Relaxed surfaces of InGeTe3 (R-3)

Miller indices refer to the conventional cell with roughly a = 7.2 Å, c = 22.2 Å. A slab's termination, or an adsorbate's site, needn't be the most stable one. Unless it was free, the lattice is the bulk crystal's, which may come from another functional.

A (0001) slab (4 Ge, 4 In and 12 Te atoms), relaxed in r2SCAN:
20
Lattice="7.1859 0 0 -3.5929 6.2232 0 0 0 25.621" pbc="T T F"
Te 2.485 0.001 7.172
Te 5.942 2.152 7.172
Te 2.351 4.07 7.172
Ge 0 0 7.871
In 3.593 2.074 9.067
In 0 4.149 9.065
Ge 0 0 10.284
Te 1.243 2.158 10.97
Te -2.345 4.068 10.97
Te 1.103 6.22 10.97
Te 2.345 0.081 14.651
Te 5.943 1.991 14.651
Te 2.49 4.152 14.651
Ge 0 4.149 15.337
In 0 0 16.556
In 3.593 2.074 16.554
Ge 0 4.149 17.75
Te 4.834 0.079 18.449
Te 1.244 1.997 18.449
Te 4.7 4.147 18.449

A (10-17) slab (8 Ge, 8 In and 24 Te atoms), relaxed in r2SCAN:
40
Lattice="7.1859 0 0 -3.5929 16.3338 0 0 0 28.2435" pbc="T T F"
Te -2.024 15.047 7.3
Te 4.977 0.956 8.03
Ge 0.214 0.388 8.729
Te 1.376 2.678 9.167
In 0.07 15.005 9.195
Te 4.899 4.508 10.031
Te 2.15 13.495 10.386
In 3.637 1.929 10.848
Ge 3.505 15.645 10.866
Te 1.146 6.371 11.006
Ge 3.631 6.083 11.65
In 0.05 3.665 11.733
Te -1.251 15.432 11.728
Te 4.85 8.325 12.003
Te 5.914 1.017 12.442
Te 1.238 9.997 12.862
Te 2.36 2.752 13.432
In 0 7.362 13.641
Ge 3.608 4.987 13.801
Te -2.509 11.949 13.856
Te 6.102 4.649 14.387
Ge -0.015 11.61 14.443
In 3.593 9.235 14.603
Te 1.233 13.845 14.811
Te 2.355 6.6 15.381
Te -2.321 15.58 15.802
Te -1.257 8.273 16.24
Te 4.844 1.165 16.515
In 3.543 12.932 16.51
Ge -0.038 10.514 16.594
Te 2.446 10.226 17.238
Ge 0.088 0.952 17.377
In -0.044 14.668 17.396
Te 1.443 3.102 17.858
Te -1.306 12.089 18.213
In 3.523 1.592 19.048
Te 2.217 13.919 19.077
Ge 3.379 16.209 19.515
Te -1.384 15.641 20.213
Te 5.617 1.55 20.943
